Relaxed surfaces of Sr2B2O5 (P21/c)

Miller indices refer to the conventional cell with roughly a = 7.7 Å, b = 5.3 Å, c = 11.9 Å, beta = 92.7°. A slab's termination, or an adsorbate's site, needn't be the most stable one. Unless it was free, the lattice is the bulk crystal's, which may come from another functional.

A (100) slab with H2O added as an adsorbate (16 B, 2 H, 41 O and 16 Sr atoms), relaxed in r2SCAN with the first 20 atoms held:
75
Lattice="10.6737 0 0 0 11.8775 0 0 0 21.6236" pbc="T T F"
O 3.033 3.437 6.749
O 8.37 3.437 6.748
O 4.964 9.376 6.75
O 10.302 9.376 6.749
Sr 2.538 1.103 6.83
Sr 7.874 1.103 6.829
O 6.4 4.84 6.85
Sr 0.123 7.042 6.829
Sr 5.46 7.042 6.83
O 1.063 4.84 6.85
O 1.598 10.778 6.851
O 6.934 10.778 6.851
B 2.374 4.585 6.98
B 7.711 4.585 6.98
B 0.287 10.524 6.98
B 5.623 10.524 6.981
O 3.258 5.652 7.493
O 8.595 5.651 7.494
O 4.739 11.59 7.495
O 10.076 11.59 7.494
B 10.323 0.828 8.349
B 4.99 0.826 8.351
B 3.013 6.763 8.354
B 8.343 6.761 8.353
O 0.853 1.426 8.483
O 6.193 1.419 8.486
Sr 4.873 3.749 8.488
Sr 10.202 3.741 8.488
O 1.809 7.358 8.492
O 7.139 7.355 8.495
Sr 3.151 9.691 8.514
Sr 8.451 9.688 8.49
O 3.858 1.369 8.867
O 9.19 1.371 8.862
O 4.145 7.304 8.875
O 9.475 7.303 8.869
O 1.181 4.213 10.244
O 6.516 4.174 10.252
O 1.527 10.057 10.296
O 6.847 10.112 10.325
O 9.852 10.08 10.532
Sr 2.221 1.828 10.621
Sr 7.534 1.77 10.639
O 8.852 4.108 10.628
O 3.517 4.163 10.63
Sr 0.444 7.732 10.603
Sr 5.801 7.751 10.656
O 4.506 10.047 10.71
B 0.382 10.662 10.71
B 2.309 4.746 10.771
B 7.65 4.704 10.772
B 5.711 10.65 10.845
O 0.611 11.826 11.489
O 7.407 5.809 11.644
O 2.051 5.844 11.652
O 5.944 11.783 11.675
B 10.407 0.971 12.083
O 9.102 0.706 12.24
B 5.051 0.97 12.16
B 2.917 6.886 12.209
B 8.292 6.876 12.159
O 3.736 0.723 12.277
Sr 10.53 4.422 12.286
Sr 5.204 4.456 12.29
O 9.607 6.628 12.269
O 4.233 6.674 12.3
Sr 8.304 10.319 12.318
O 0.395 2.11 12.362
O 5.698 2.13 12.382
O 7.629 8.016 12.408
Sr 2.765 10.426 12.352
O 2.23 8.012 12.526
H 0.986 8.652 13.288
O 0.392 9.404 13.61
H 0.132 9.134 14.496

A (100) slab with H2O added as an adsorbate (16 B, 2 H, 41 O and 16 Sr atoms), relaxed in r2SCAN with the first 20 atoms held:
75
Lattice="10.6737 0 0 0 11.8775 0 0 0 21.6236" pbc="T T F"
O 3.033 3.437 6.749
O 8.37 3.437 6.748
O 4.964 9.376 6.75
O 10.302 9.376 6.749
Sr 2.538 1.103 6.83
Sr 7.874 1.103 6.829
O 6.4 4.84 6.85
Sr 0.123 7.042 6.829
Sr 5.46 7.042 6.83
O 1.063 4.84 6.85
O 1.598 10.778 6.851
O 6.934 10.778 6.851
B 2.374 4.585 6.98
B 7.711 4.585 6.98
B 0.287 10.524 6.98
B 5.623 10.524 6.981
O 3.258 5.652 7.493
O 8.595 5.651 7.494
O 4.739 11.59 7.495
O 10.076 11.59 7.494
B 4.985 0.826 8.347
B 10.331 0.826 8.343
B 3.003 6.763 8.343
O 6.162 1.483 8.422
B 8.35 6.771 8.358
O 0.864 1.41 8.49
Sr 4.879 3.739 8.498
Sr 10.18 3.749 8.491
O 1.805 7.368 8.481
O 7.142 7.36 8.51
Sr 3.163 9.686 8.486
Sr 8.463 9.728 8.558
O 9.202 1.383 8.847
O 3.854 1.315 8.918
O 4.135 7.3 8.859
O 9.483 7.315 8.87
O 1.108 4.091 10.288
O 1.615 10.204 10.347
O 6.97 10.851 10.295
O 6.423 4.13 10.41
O 3.462 4.112 10.519
O 4.765 9.858 10.491
Sr 7.546 1.713 10.592
Sr 2.184 1.769 10.622
O 8.787 4.064 10.645
Sr 0.489 7.793 10.63
B 2.254 4.672 10.73
Sr 5.731 7.471 10.659
O 9.935 10.104 10.673
B 7.59 4.664 10.856
B 0.456 10.716 10.852
B 5.778 10.662 10.891
O 2.026 5.801 11.565
O 7.433 5.819 11.673
O 0.651 11.834 11.709
B 8.318 6.932 12.027
B 2.947 6.792 12.132
O 7.678 8.123 12.071
B 10.44 0.996 12.246
O 9.622 6.7 12.238
O 5.64 11.275 12.208
O 9.121 0.77 12.311
Sr 10.475 4.459 12.297
O 4.235 6.461 12.322
O 2.359 7.985 12.341
Sr 3.115 10.232 12.275
O 3.677 0.714 12.449
B 5.036 0.729 12.362
O 5.809 1.814 12.371
Sr 4.936 4.149 12.404
Sr 8.225 10.431 12.367
O 0.428 2.133 12.562
H 3.279 2.02 13.222
H 1.936 2.683 13.377
O 2.886 2.919 13.48

A (100) slab with H2O added as an adsorbate (16 B, 2 H, 41 O and 16 Sr atoms), relaxed in r2SCAN with the first 20 atoms held:
75
Lattice="10.6737 0 0 0 11.8775 0 0 0 21.6236" pbc="T T F"
O 3.033 3.437 6.749
O 8.37 3.437 6.748
O 4.964 9.376 6.75
O 10.302 9.376 6.749
Sr 2.538 1.103 6.83
Sr 7.874 1.103 6.829
O 6.4 4.84 6.85
Sr 0.123 7.042 6.829
Sr 5.46 7.042 6.83
O 1.063 4.84 6.85
O 1.598 10.778 6.851
O 6.934 10.778 6.851
B 2.374 4.585 6.98
B 7.711 4.585 6.98
B 0.287 10.524 6.98
B 5.623 10.524 6.981
O 3.258 5.652 7.493
O 8.595 5.651 7.494
O 4.739 11.59 7.495
O 10.076 11.59 7.494
B 4.99 0.82 8.358
B 10.323 0.824 8.354
B 3.009 6.762 8.353
B 8.343 6.762 8.352
O 0.855 1.415 8.499
O 6.191 1.419 8.491
Sr 4.882 3.753 8.488
Sr 10.18 3.756 8.503
O 1.801 7.349 8.499
O 7.138 7.349 8.492
Sr 3.132 9.678 8.493
Sr 8.46 9.682 8.488
O 3.858 1.352 8.888
O 9.192 1.371 8.868
O 4.141 7.316 8.857
O 9.475 7.309 8.864
O 6.81 10.078 10.245
O 1.113 4.118 10.299
O 6.451 4.174 10.344
O 1.485 10.147 10.259
O 3.468 4.18 10.481
Sr 2.204 1.812 10.607
Sr 7.537 1.821 10.64
Sr 5.792 7.681 10.647
Sr 0.429 7.757 10.63
O 4.473 10.043 10.643
O 9.821 10.108 10.629
O 8.798 4.115 10.68
B 2.259 4.72 10.719
B 7.589 4.713 10.849
B 5.685 10.617 10.768
B 0.355 10.692 10.775
O 2.025 5.839 11.567
O 5.948 11.73 11.628
O 0.613 11.797 11.648
O 7.376 5.838 11.69
B 2.906 6.891 12.112
B 5.095 0.903 12.168
B 10.408 0.964 12.208
O 4.215 6.644 12.248
B 8.273 6.902 12.161
O 9.092 0.736 12.284
Sr 10.506 4.454 12.325
O 9.589 6.651 12.271
Sr 2.794 10.329 12.305
Sr 8.136 10.39 12.288
O 3.778 0.652 12.362
O 5.727 2.06 12.385
Sr 4.958 4.354 12.353
O 2.24 8.031 12.372
O 7.635 8.067 12.377
O 0.416 2.088 12.531
H 3.35 2.048 13.158
H 1.958 2.627 13.301
O 2.895 2.92 13.352

A (100) slab with NH3 added as an adsorbate (16 B, 3 H, 1 N, 40 O and 16 Sr atoms), relaxed in r2SCAN with the first 20 atoms held:
76
Lattice="10.6737 0 0 0 11.8775 0 0 0 21.6236" pbc="T T F"
O 3.033 3.437 6.749
O 8.37 3.437 6.748
O 4.964 9.376 6.75
O 10.302 9.376 6.749
Sr 2.538 1.103 6.83
Sr 7.874 1.103 6.829
O 6.4 4.84 6.85
Sr 0.123 7.042 6.829
Sr 5.46 7.042 6.83
O 1.063 4.84 6.85
O 1.598 10.778 6.851
O 6.934 10.778 6.851
B 2.374 4.585 6.98
B 7.711 4.585 6.98
B 0.287 10.524 6.98
B 5.623 10.524 6.981
O 3.258 5.652 7.493
O 8.595 5.651 7.494
O 4.739 11.59 7.495
O 10.076 11.59 7.494
B 4.989 0.823 8.355
B 10.323 0.824 8.354
B 3.01 6.765 8.351
B 8.346 6.763 8.351
O 0.855 1.416 8.495
O 6.191 1.421 8.491
Sr 4.875 3.753 8.501
Sr 10.189 3.752 8.497
O 1.806 7.359 8.49
O 7.142 7.355 8.487
Sr 3.132 9.68 8.49
Sr 8.464 9.683 8.485
O 3.856 1.36 8.878
O 9.191 1.369 8.869
O 4.143 7.309 8.863
O 9.478 7.306 8.866
O 6.816 10.092 10.242
O 1.142 4.143 10.274
O 6.475 4.185 10.318
O 1.483 10.148 10.252
Sr 2.204 1.799 10.618
Sr 7.54 1.824 10.639
O 3.485 4.132 10.571
Sr 5.802 7.703 10.639
Sr 0.441 7.759 10.627
O 4.479 10.05 10.632
O 9.82 10.104 10.624
O 8.818 4.125 10.666
B 2.283 4.718 10.739
B 7.611 4.723 10.827
B 5.688 10.634 10.76
B 0.353 10.69 10.771
O 2.045 5.855 11.561
O 5.945 11.748 11.616
O 0.608 11.793 11.645
O 7.389 5.843 11.677
B 5.08 0.927 12.148
B 2.924 6.905 12.112
B 10.411 0.976 12.193
O 4.234 6.662 12.244
B 8.285 6.908 12.16
O 3.763 0.681 12.307
O 9.095 0.743 12.29
Sr 10.527 4.455 12.302
O 9.599 6.654 12.275
Sr 2.799 10.353 12.289
Sr 8.138 10.4 12.28
O 5.731 2.072 12.394
Sr 5.045 4.399 12.363
O 2.254 8.044 12.375
O 7.643 8.07 12.38
O 0.424 2.102 12.483
H 3.546 2.192 13.596
H 2.079 2.784 13.685
N 3.048 3.045 13.879
H 3.124 3.116 14.888

A (100) slab (16 B, 40 O and 16 Sr atoms), relaxed in r2SCAN with the first 20 atoms held:
72
Lattice="10.6737 0 0 0 11.8775 0 0 0 21.6236" pbc="T T F"
O 3.033 3.437 6.749
O 8.37 3.437 6.748
O 4.964 9.376 6.75
O 10.302 9.376 6.749
Sr 2.538 1.103 6.83
Sr 7.874 1.103 6.829
O 6.4 4.84 6.85
Sr 0.123 7.042 6.829
Sr 5.46 7.042 6.83
O 1.063 4.84 6.85
O 1.598 10.778 6.851
O 6.934 10.778 6.851
B 2.374 4.585 6.98
B 7.711 4.585 6.98
B 0.287 10.524 6.98
B 5.623 10.524 6.981
O 3.258 5.652 7.493
O 8.595 5.651 7.494
O 4.739 11.59 7.495
O 10.076 11.59 7.494
B 4.986 0.826 8.352
B 10.323 0.826 8.351
B 3.011 6.764 8.351
B 8.348 6.764 8.352
O 0.852 1.423 8.487
O 6.189 1.423 8.488
Sr 4.868 3.747 8.492
Sr 10.205 3.747 8.493
O 1.808 7.361 8.487
O 7.146 7.362 8.487
Sr 3.129 9.686 8.493
Sr 8.466 9.686 8.492
O 3.854 1.366 8.87
O 9.19 1.366 8.87
O 4.144 7.304 8.87
O 9.481 7.303 8.87
O 1.184 4.186 10.253
O 6.521 4.187 10.252
O 1.475 10.126 10.252
O 6.812 10.126 10.252
Sr 2.2 1.804 10.63
Sr 7.537 1.804 10.631
O 3.52 4.129 10.635
O 8.856 4.127 10.636
Sr 0.46 7.744 10.63
Sr 5.797 7.743 10.63
O 4.477 10.068 10.635
O 9.814 10.068 10.635
B 2.317 4.726 10.771
B 7.654 4.726 10.771
B 0.343 10.665 10.771
B 5.68 10.665 10.771
O 2.07 5.839 11.629
O 7.407 5.839 11.628
O 0.59 11.777 11.63
O 5.927 11.777 11.629
B 5.043 0.966 12.142
B 10.379 0.966 12.143
B 2.955 6.905 12.142
B 8.292 6.905 12.142
O 3.732 0.712 12.273
O 9.069 0.711 12.273
Sr 5.205 4.448 12.293
Sr 10.542 4.448 12.294
O 4.265 6.65 12.271
O 9.602 6.651 12.271
Sr 2.792 10.388 12.293
Sr 8.128 10.387 12.293
O 0.364 2.114 12.374
O 5.702 2.114 12.374
O 2.297 8.053 12.374
O 7.632 8.053 12.375
